Relaxed structures from a DFT study of N on O's site at the I2 stacking fault on (0001) in ZnO (P63mc)

They can include metastable forms and reference structures, such as a clean host or a free molecule. Learned potentials proposed many of the starting structures, and made any amorphous part.

A guest at one site (NO119Zn120, charge -1), relaxed in r2SCAN:
240
Lattice="9.7068 -5.6042 0 0 11.2085 0 -1.6178 -0.934 26.0828" pbc="T T T"
O 4.854 -2.802 1.964
O 8.089 -2.802 1.963
O 0 0 1.964
O 3.236 0.001 1.959
O 6.471 0.001 1.959
O 1.619 2.802 1.959
O 4.854 2.802 1.954
O 8.088 2.802 1.958
O 0 5.604 1.964
O 3.237 5.604 1.959
O 6.47 5.604 1.958
O 1.618 8.406 1.963
Zn 6.472 -3.738 2.585
Zn 1.619 -0.934 2.586
Zn 4.854 -0.933 2.584
Zn 8.088 -0.933 2.585
Zn 0.001 1.869 2.586
Zn 3.237 1.869 2.583
Zn 6.47 1.869 2.583
Zn 1.619 4.67 2.584
Zn 4.854 4.669 2.583
Zn 8.088 4.669 2.584
Zn -0.001 7.473 2.585
Zn 3.236 7.471 2.585
O 6.472 -3.737 4.563
O 1.618 -0.934 4.564
O 4.854 -0.934 4.563
O 8.09 -0.934 4.564
O 0 1.868 4.564
O 3.237 1.869 4.562
O 6.472 1.868 4.562
O 1.619 4.671 4.563
O 4.854 4.67 4.562
O 8.088 4.67 4.562
O 0 7.473 4.563
O 3.236 7.473 4.564
Zn 4.854 -2.802 5.194
Zn 8.089 -2.802 5.195
Zn -0.001 0 5.193
Zn 3.236 0 5.193
Zn 6.472 0 5.194
Zn 1.618 2.803 5.193
Zn 4.855 2.803 5.193
Zn 8.09 2.802 5.195
Zn 0 5.605 5.194
Zn 3.236 5.605 5.194
Zn 6.472 5.605 5.195
Zn 1.618 8.406 5.195
O 4.855 -2.804 7.168
O 8.087 -2.802 7.169
O -0.002 -0.001 7.168
O 3.236 -0.002 7.167
O 6.473 -0.001 7.168
O 1.617 2.803 7.167
O 4.855 2.803 7.167
O 8.091 2.802 7.169
O -0.001 5.606 7.168
O 3.236 5.606 7.168
O 6.472 5.606 7.169
O 1.617 8.405 7.169
Zn 6.471 -3.736 7.812
Zn 1.617 -0.935 7.803
Zn 4.855 -0.935 7.804
Zn 8.091 -0.935 7.807
Zn -0.002 1.868 7.803
Zn 3.236 1.868 7.799
Zn 6.473 1.868 7.804
Zn 1.617 4.672 7.804
Zn 4.854 4.672 7.804
Zn 8.088 4.669 7.808
Zn 0 7.472 7.812
Zn 3.236 7.474 7.807
O 6.471 -3.736 9.783
O 1.615 -0.936 9.773
O 4.857 -0.936 9.773
O 8.094 -0.937 9.777
O -0.003 1.866 9.773
O 3.236 1.868 9.767
O 6.475 1.866 9.773
O 1.618 4.674 9.773
O 4.854 4.674 9.773
O 8.084 4.667 9.777
O 0 7.472 9.783
O 3.236 7.478 9.777
Zn 4.854 -2.8 10.429
Zn 8.091 -2.803 10.429
Zn -0.004 -0.002 10.417
Zn 3.236 -0.002 10.409
Zn 6.475 -0.002 10.417
Zn 1.617 2.803 10.409
Zn 4.855 2.803 10.409
Zn 8.088 2.801 10.429
Zn 0.002 5.604 10.429
Zn 3.236 5.609 10.417
Zn 6.47 5.604 10.429
Zn 1.618 8.408 10.429
O 4.853 -2.8 12.401
O 8.091 -2.803 12.401
O -0.007 -0.004 12.385
O 3.235 -0.004 12.375
O 6.478 -0.004 12.385
O 1.614 2.804 12.375
O 4.857 2.804 12.375
O 8.087 2.801 12.401
O 0.001 5.603 12.401
O 3.235 5.612 12.385
O 6.469 5.603 12.401
O 1.618 8.408 12.401
Zn 8.091 -4.673 13.05
Zn 6.472 -1.866 13.05
Zn 1.619 0.934 13.024
Zn 4.852 0.935 13.024
Zn 3.235 3.734 13.024
Zn 1.62 6.538 13.05
Zn 4.85 6.537 13.05
Zn -0.001 9.343 13.05
Zn 3.235 -1.861 13.051
Zn 8.087 0.932 13.05
Zn 0.006 3.732 13.051
Zn 6.465 3.732 13.052
O 8.088 -4.674 15.021
O 3.235 -1.859 15.022
O 6.474 -1.868 15.021
O 1.608 0.928 14.974
O 4.862 0.928 14.974
O 8.089 0.931 15.021
O 0.008 3.731 15.022
O 3.235 3.746 14.974
O 6.463 3.731 15.022
O 1.62 6.54 15.021
O 4.851 6.54 15.021
O -0.004 9.341 15.021
Zn 6.471 -3.737 15.662
Zn 1.616 -0.912 15.668
Zn 4.854 -0.912 15.668
Zn 8.097 -0.939 15.663
Zn 0.018 1.855 15.668
Zn 3.235 1.868 15.725
Zn 6.452 1.855 15.668
Zn 1.638 4.66 15.668
Zn 4.833 4.66 15.668
Zn 8.08 4.665 15.663
Zn -0.001 7.472 15.662
Zn 3.235 7.481 15.663
O 6.471 -3.736 17.634
O 1.587 -0.955 17.636
O 4.883 -0.954 17.636
O 8.109 -0.946 17.636
O -0.033 1.852 17.636
N 3.236 1.868 17.638
O 6.504 1.852 17.636
O 1.615 4.706 17.636
O 4.856 4.706 17.636
O 8.068 4.658 17.636
O 0 7.472 17.633
O 3.235 7.496 17.636
Zn 3.235 -1.831 18.249
Zn 1.669 0.963 18.241
Zn 4.802 0.964 18.242
Zn 0.033 3.717 18.249
Zn 3.236 3.677 18.241
Zn 6.439 3.717 18.249
Zn 8.078 -4.685 18.262
Zn 6.489 -1.871 18.262
Zn 8.1 0.92 18.263
Zn 1.625 6.554 18.263
Zn 4.847 6.554 18.263
Zn -0.018 9.338 18.262
O 8.08 -4.675 20.247
O 3.236 -1.867 20.239
O 6.479 -1.874 20.248
O 8.098 0.93 20.248
O 0.001 3.735 20.239
O 6.471 3.736 20.239
O 1.617 6.548 20.247
O 4.854 6.548 20.248
O -0.008 9.335 20.247
O 1.595 0.92 20.266
O 4.877 0.921 20.266
O 3.236 3.763 20.266
Zn 3.236 1.868 20.799
Zn 6.472 -3.736 20.866
Zn 1.615 -0.937 20.855
Zn 4.857 -0.937 20.855
Zn 8.094 -0.937 20.859
Zn -0.004 1.867 20.855
Zn 6.476 1.867 20.855
Zn 1.617 4.674 20.855
Zn 4.855 4.674 20.855
Zn 8.085 4.667 20.859
Zn 0 7.472 20.866
Zn 3.236 7.478 20.859
O 1.617 -0.941 22.847
O 4.855 -0.941 22.847
O 8.09 -0.934 22.847
O -0.006 1.87 22.848
O 3.236 1.868 22.817
O 6.478 1.87 22.848
O 1.613 4.674 22.847
O 4.859 4.674 22.847
O 8.089 4.67 22.846
O 3.236 7.473 22.846
O 6.471 -3.736 22.852
O 0 7.472 22.852
Zn 1.623 0.937 23.437
Zn 4.848 0.937 23.437
Zn 3.236 3.73 23.437
Zn 8.09 -4.672 23.462
Zn 3.236 -1.867 23.461
Zn 6.472 -1.867 23.462
Zn 8.089 0.933 23.462
Zn 0.001 3.736 23.461
Zn 6.471 3.736 23.461
Zn 1.619 6.538 23.462
Zn 4.852 6.539 23.462
Zn -0.001 9.341 23.462
O 8.089 -4.671 25.448
O 3.236 -1.868 25.447
O 6.473 -1.868 25.447
O 1.619 0.934 25.431
O 4.853 0.934 25.431
O 8.09 0.933 25.447
O 0 3.736 25.447
O 3.236 3.735 25.431
O 6.472 3.736 25.447
O 1.619 6.539 25.447
O 4.853 6.539 25.447
O -0.001 9.34 25.448
Zn 3.236 -3.735 26.065
Zn 6.471 -3.736 26.064
Zn 1.618 -0.93 26.058
Zn 4.854 -0.93 26.058
Zn 0.004 1.866 26.058
Zn 3.236 1.868 26.051
Zn 6.468 1.866 26.057
Zn -1.616 4.669 26.065
Zn 1.622 4.668 26.058
Zn 4.85 4.668 26.057
Zn 8.088 4.67 26.065
Zn 0 7.472 26.064

A guest at one site (NO119Zn120, charge -1), relaxed in r2SCAN:
240
Lattice="9.7068 -5.6042 0 0 11.2085 0 -1.6178 -0.934 26.0828" pbc="T T T"
Zn 4.86 -2.805 0.007
Zn 8.109 -2.813 0.014
Zn 3.217 -0.011 0.014
Zn 6.472 0 0.007
Zn 1.599 2.791 0.014
Zn 4.848 2.799 0.007
Zn 8.09 2.825 0.014
Zn 0.001 5.612 0.007
Zn 3.236 5.605 0.007
Zn 6.491 5.593 0.014
Zn 1.618 8.429 0.014
Zn 0.001 0 0.072
O 4.874 -2.814 1.98
O 8.087 -2.766 1.982
N 0 0 1.984
O 3.269 -0.015 1.982
O 6.472 0 1.979
O 1.621 2.838 1.982
O 4.833 2.791 1.98
O 8.059 2.782 1.982
O 0 5.628 1.98
O 3.236 5.605 1.979
O 6.439 5.589 1.982
O 1.648 8.386 1.982
Zn 6.504 -3.755 2.594
Zn 1.567 -0.904 2.587
Zn 4.865 -0.948 2.607
Zn 8.096 -0.918 2.607
Zn 0.001 1.809 2.587
Zn 3.204 1.85 2.594
Zn 6.454 1.866 2.607
Zn 1.611 4.687 2.607
Zn 4.843 4.656 2.607
Zn 8.14 4.7 2.587
Zn 0 7.51 2.594
Zn 3.254 7.47 2.607
O 6.472 -3.736 4.584
O 1.642 -0.947 4.612
O 4.863 -0.938 4.592
O 8.089 -0.924 4.592
O 0 1.895 4.612
O 3.235 1.868 4.584
O 6.464 1.863 4.592
O 1.619 4.68 4.592
O 4.845 4.666 4.592
O 8.066 4.657 4.612
O 0 7.473 4.584
O 3.244 7.467 4.592
Zn 0 0 5.143
Zn 4.858 -2.805 5.204
Zn 8.088 -2.798 5.2
Zn 3.24 -0.001 5.2
Zn 6.472 0 5.211
Zn 1.619 2.806 5.2
Zn 4.849 2.8 5.204
Zn 8.086 2.799 5.2
Zn 0 5.61 5.204
Zn 3.236 5.604 5.211
Zn 6.468 5.603 5.2
Zn 1.621 8.403 5.2
O 4.854 -2.802 7.191
O 8.084 -2.798 7.192
O 0 0 7.162
O 3.242 0.002 7.192
O 6.471 0 7.196
O 1.623 2.806 7.192
O 4.853 2.802 7.191
O 8.088 2.796 7.192
O 0 5.605 7.191
O 3.236 5.604 7.196
O 6.465 5.607 7.192
O 1.619 8.4 7.192
Zn 6.472 -3.737 7.805
Zn 1.613 -0.931 7.781
Zn 4.853 -0.935 7.807
Zn 8.091 -0.934 7.807
Zn 0 1.862 7.781
Zn 3.235 1.868 7.805
Zn 6.47 1.869 7.807
Zn 1.617 4.671 7.807
Zn 4.854 4.669 7.807
Zn 8.094 4.673 7.781
Zn 0 7.473 7.805
Zn 3.237 7.473 7.807
O 6.472 -3.736 9.791
O 1.618 -0.933 9.774
O 4.854 -0.935 9.791
O 8.09 -0.933 9.792
O 0 1.868 9.774
O 3.236 1.868 9.79
O 6.47 1.868 9.792
O 1.617 4.672 9.792
O 4.853 4.669 9.792
O 8.09 4.671 9.775
O 0 7.473 9.791
O 3.237 7.473 9.792
Zn 4.855 -2.803 10.411
Zn 8.093 -2.804 10.403
Zn 0 0 10.396
Zn 3.232 -0.002 10.403
Zn 6.472 0 10.41
Zn 1.614 2.8 10.403
Zn 4.852 2.801 10.411
Zn 8.089 2.807 10.404
Zn 0 5.606 10.411
Zn 3.236 5.604 10.41
Zn 6.475 5.602 10.404
Zn 1.618 8.411 10.403
O 4.855 -2.803 12.398
O 8.091 -2.802 12.392
O 0 0 12.386
O 3.235 -0.001 12.392
O 6.472 0.001 12.397
O 1.616 2.802 12.392
O 4.852 2.802 12.398
O 8.089 2.804 12.393
O 0 5.606 12.398
O 3.236 5.605 12.397
O 6.473 5.603 12.393
O 1.619 8.408 12.392
Zn 8.091 -4.67 13.018
Zn 3.237 -1.868 13.021
Zn 6.474 -1.868 13.022
Zn 1.617 0.934 13.018
Zn 4.852 0.933 13.022
Zn 8.089 0.937 13.022
Zn 0 3.737 13.021
Zn 3.233 3.736 13.022
Zn 6.471 3.736 13.022
Zn 1.619 6.541 13.022
Zn 4.856 6.537 13.022
Zn 0 9.342 13.018
O 8.09 -4.669 15.002
O 3.237 -1.868 15.004
O 6.472 -1.867 15.005
O 1.618 0.934 15.002
O 4.853 0.933 15.005
O 8.089 0.935 15.005
O 0.001 3.738 15.004
O 3.234 3.736 15.005
O 6.471 3.736 15.005
O 1.619 6.54 15.005
O 4.854 6.538 15.005
O 0.001 9.342 15.002
Zn 6.472 -3.735 15.635
Zn 1.619 -0.933 15.635
Zn 4.854 -0.934 15.638
Zn 8.09 -0.933 15.636
Zn 0.001 1.869 15.635
Zn 3.235 1.868 15.636
Zn 6.47 1.868 15.636
Zn 1.618 4.672 15.638
Zn 4.852 4.67 15.636
Zn 8.09 4.671 15.634
Zn 0.001 7.473 15.635
Zn 3.237 7.473 15.636
O 6.471 -3.734 17.609
O 1.621 -0.933 17.609
O 4.854 -0.933 17.611
O 8.09 -0.934 17.61
O 0.002 1.871 17.609
O 3.237 1.869 17.609
O 6.471 1.867 17.61
O 1.618 4.671 17.611
O 4.851 4.671 17.61
O 8.09 4.671 17.608
O 0.001 7.471 17.609
O 3.235 7.474 17.61
Zn 8.09 -4.667 18.242
Zn 1.619 0.935 18.246
Zn 8.09 0.934 18.246
Zn 6.47 3.736 18.242
Zn 4.853 6.54 18.246
Zn 0.002 9.34 18.242
Zn 3.237 -1.868 18.25
Zn 6.472 -1.866 18.25
Zn 4.852 0.934 18.25
Zn 0.001 3.738 18.25
Zn 3.235 3.736 18.25
Zn 1.619 6.539 18.25
O 8.09 -4.665 20.211
O 3.239 -1.869 20.22
O 6.472 -1.864 20.22
O 1.62 0.936 20.215
O 4.851 0.933 20.22
O 8.09 0.933 20.215
O 0.001 3.741 20.22
O 3.233 3.735 20.22
O 6.468 3.735 20.211
O 1.622 6.538 20.22
O 4.853 6.54 20.215
O 0.005 9.339 20.211
Zn 8.09 4.671 20.841
Zn 6.47 -3.734 20.858
Zn 1.621 -0.932 20.858
Zn 4.854 -0.933 20.87
Zn 8.09 -0.932 20.869
Zn 0.003 1.87 20.858
Zn 3.235 1.868 20.869
Zn 6.472 1.867 20.857
Zn 1.619 4.671 20.87
Zn 4.852 4.672 20.857
Zn 0.001 7.471 20.858
Zn 3.238 7.473 20.869
O 6.466 -3.733 22.822
O 1.623 -0.93 22.822
O 4.854 -0.934 22.837
O 8.09 -0.933 22.837
O 0.006 1.871 22.822
O 3.236 1.868 22.837
O 6.472 1.862 22.822
O 1.618 4.671 22.837
O 4.849 4.674 22.822
O 8.09 4.671 22.801
O 0 7.467 22.822
O 3.236 7.473 22.836
Zn 8.09 -4.674 23.458
Zn 3.233 -1.866 23.483
Zn 6.472 -1.871 23.483
Zn 1.615 0.933 23.484
Zn 4.857 0.937 23.483
Zn 8.089 0.939 23.484
Zn 0 3.733 23.483
Zn 3.24 3.738 23.483
Zn 6.476 3.739 23.458
Zn 1.615 6.541 23.483
Zn 4.857 6.537 23.484
Zn -0.003 9.343 23.458
O 8.09 -4.66 25.404
O 3.236 -1.869 25.45
O 6.473 -1.867 25.45
O 4.853 0.935 25.449
O -0.001 3.737 25.449
O 3.236 3.735 25.45
O 6.463 3.732 25.404
O 1.62 6.54 25.45
O 0.009 9.336 25.404
O 1.612 0.931 25.451
O 8.09 0.942 25.451
O 4.86 6.535 25.451

A guest at one site (NO119Zn120, charge -1), relaxed in r2SCAN:
240
Lattice="9.7068 -5.6042 0 0 11.2085 0 -1.6178 -0.934 26.0828" pbc="T T T"
Zn 8.078 -2.788 0.001
Zn 9.689 0.002 0.001
Zn 8.099 2.816 0.001
Zn 6.489 5.607 0.001
Zn 1.624 8.39 0.001
Zn 4.846 8.39 0.001
O 4.854 -2.812 1.986
O 8.08 -2.798 1.986
O 0 0 1.978
O 3.235 -0.027 2.005
O 6.47 0 1.978
O 1.594 2.816 2.005
O 4.877 2.816 2.005
O 8.098 2.806 1.986
O -0.008 5.61 1.986
O 3.235 5.603 1.978
O 6.479 5.61 1.986
O 1.617 8.397 1.986
Zn 3.235 1.868 2.537
Zn 6.471 -3.736 2.604
Zn 1.616 -0.938 2.594
Zn 4.854 -0.938 2.593
Zn 8.084 -0.931 2.597
Zn -0.004 1.869 2.593
Zn 6.475 1.869 2.593
Zn 1.615 4.673 2.593
Zn 4.856 4.673 2.593
Zn 8.093 4.673 2.597
Zn 0 7.472 2.604
Zn 3.235 7.467 2.597
O 6.471 -3.736 4.59
O 1.613 -0.938 4.586
O 4.858 -0.938 4.586
O 8.089 -0.934 4.585
O -0.006 1.866 4.586
O 3.236 1.868 4.555
O 6.477 1.866 4.586
O 1.617 4.677 4.586
O 4.854 4.677 4.586
O 8.089 4.67 4.585
O 0 7.472 4.59
O 3.236 7.472 4.585
Zn 4.852 -2.802 5.2
Zn 8.089 -2.801 5.2
Zn 0 0 5.199
Zn 3.236 0.006 5.175
Zn 6.471 0 5.199
Zn 1.623 2.799 5.175
Zn 4.848 2.799 5.175
Zn 8.089 2.803 5.2
Zn -0.001 5.603 5.2
Zn 3.236 5.604 5.199
Zn 6.472 5.603 5.2
Zn 1.619 8.406 5.2
O 4.853 -2.803 7.185
O 8.088 -2.801 7.185
O 0 0 7.185
O 3.235 0.001 7.168
O 6.471 0 7.184
O 1.618 2.802 7.168
O 4.853 2.802 7.168
O 8.089 2.803 7.185
O -0.001 5.604 7.185
O 3.235 5.604 7.184
O 6.472 5.604 7.185
O 1.618 8.405 7.186
Zn 6.471 -3.736 7.802
Zn 1.621 -0.932 7.796
Zn 4.85 -0.932 7.796
Zn 8.088 -0.933 7.803
Zn 0.003 1.87 7.796
Zn 3.235 1.868 7.789
Zn 6.467 1.87 7.795
Zn 1.618 4.666 7.796
Zn 4.853 4.666 7.795
Zn 8.09 4.671 7.803
Zn 0 7.472 7.802
Zn 3.235 7.471 7.803
O 6.471 -3.736 9.784
O 1.619 -0.933 9.779
O 4.853 -0.933 9.779
O 8.089 -0.934 9.784
O 0.001 1.868 9.779
O 3.235 1.868 9.773
O 6.47 1.868 9.779
O 1.618 4.669 9.779
O 4.853 4.669 9.779
O 8.089 4.67 9.785
O 0 7.473 9.784
O 3.236 7.473 9.784
Zn 4.854 -2.801 10.407
Zn 8.09 -2.803 10.407
Zn 0.001 0.001 10.406
Zn 3.236 0.002 10.405
Zn 6.47 0.001 10.406
Zn 1.619 2.801 10.405
Zn 4.852 2.801 10.405
Zn 8.087 2.801 10.407
Zn 0.001 5.604 10.407
Zn 3.236 5.603 10.406
Zn 6.469 5.603 10.407
Zn 1.618 8.408 10.407
O 4.854 -2.802 12.39
O 8.09 -2.803 12.39
O 0 0 12.389
O 3.236 0.001 12.389
O 6.472 0 12.389
O 1.618 2.802 12.389
O 4.852 2.801 12.388
O 8.087 2.801 12.39
O 0.001 5.605 12.39
O 3.235 5.605 12.389
O 6.47 5.603 12.39
O 1.618 8.408 12.39
Zn 8.088 -4.671 13.023
Zn 3.236 -1.868 13.023
Zn 6.473 -1.868 13.023
Zn 1.618 0.934 13.022
Zn 4.854 0.934 13.023
Zn 8.089 0.933 13.024
Zn 0.001 3.737 13.023
Zn 3.236 3.737 13.022
Zn 6.469 3.735 13.023
Zn 1.618 6.54 13.023
Zn 4.853 6.539 13.024
Zn -0.002 9.34 13.023
O 8.087 -4.671 15.002
O 3.237 -1.869 15.002
O 6.473 -1.869 15.002
O 1.618 0.934 15.001
O 4.856 0.934 15.001
O 8.089 0.934 15.003
O 0 3.738 15.002
O 3.236 3.738 15.001
O 6.47 3.735 15.002
O 1.618 6.54 15.002
O 4.853 6.539 15.003
O -0.002 9.339 15.002
Zn 6.47 -3.735 15.643
Zn 1.618 -0.936 15.635
Zn 4.855 -0.935 15.639
Zn 8.088 -0.933 15.643
Zn -0.002 1.869 15.635
Zn 3.237 1.869 15.635
Zn 6.472 1.869 15.643
Zn 1.618 4.672 15.639
Zn 4.854 4.671 15.643
Zn 8.087 4.669 15.639
Zn 0 7.471 15.643
Zn 3.236 7.471 15.643
O 6.468 -3.734 17.613
O 1.618 -0.939 17.604
O 4.855 -0.935 17.608
O 8.086 -0.932 17.613
O -0.004 1.87 17.604
O 3.239 1.87 17.604
O 6.474 1.87 17.613
O 1.618 4.672 17.608
O 4.856 4.672 17.613
O 8.087 4.669 17.608
O 0 7.469 17.613
O 3.235 7.469 17.613
Zn 1.618 0.934 18.234
Zn 8.087 -4.671 18.251
Zn 3.237 -1.869 18.251
Zn 6.47 -1.867 18.262
Zn 4.855 0.933 18.251
Zn 8.089 0.934 18.263
Zn 0 3.738 18.251
Zn 3.236 3.738 18.251
Zn 6.472 3.737 18.262
Zn 1.618 6.537 18.262
Zn 4.853 6.538 18.263
Zn -0.002 9.339 18.251
O 8.084 -4.674 20.215
O 3.241 -1.871 20.215
O 6.471 -1.868 20.23
O 1.618 0.934 20.194
O 4.858 0.93 20.215
O 8.089 0.934 20.23
O 0.001 3.742 20.215
O 3.235 3.742 20.215
O 6.471 3.736 20.23
O 1.618 6.538 20.23
O 4.853 6.538 20.23
O -0.006 9.338 20.215
Zn 6.475 -3.738 20.877
Zn 1.618 -0.93 20.852
Zn 4.85 -0.932 20.878
Zn 8.092 -0.936 20.877
Zn 0.004 1.866 20.852
Zn 3.232 1.866 20.852
Zn 6.468 1.867 20.877
Zn 1.618 4.666 20.878
Zn 4.85 4.668 20.877
Zn 8.092 4.672 20.877
Zn 0.001 7.476 20.877
Zn 3.235 7.476 20.877
O 6.471 -3.735 22.843
O 1.617 -0.944 22.797
O 4.847 -0.93 22.844
O 8.087 -0.935 22.843
O -0.009 1.873 22.797
O 3.244 1.873 22.797
O 6.471 1.869 22.843
O 1.617 4.663 22.844
O 4.854 4.669 22.843
O 8.095 4.674 22.844
O 0.001 7.472 22.843
O 3.234 7.472 22.843
Zn 8.108 -4.659 23.49
Zn 3.216 -1.857 23.49
Zn 6.465 -1.865 23.483
Zn 1.617 0.934 23.549
Zn 4.834 0.945 23.49
Zn 8.089 0.934 23.484
Zn 0 3.714 23.49
Zn 3.235 3.714 23.49
Zn 6.477 3.74 23.483
Zn 1.617 6.531 23.483
Zn 4.853 6.538 23.484
Zn 0.019 9.351 23.49
O 8.056 -4.654 25.458
O 3.238 -1.904 25.458
O 6.451 -1.856 25.456
N 1.618 0.934 25.461
O 4.886 0.95 25.458
O 8.089 0.934 25.455
O 6.491 3.748 25.456
O -0.03 3.757 25.458
O 3.265 3.757 25.458
O 1.617 6.515 25.456
O 4.853 6.539 25.455
O -0.003 9.304 25.458
Zn -1.586 -0.915 26.071
Zn 1.617 -0.875 26.064
Zn 4.821 -0.915 26.071
Zn 0.05 1.839 26.064
Zn 3.185 1.839 26.063
Zn 1.618 4.633 26.071
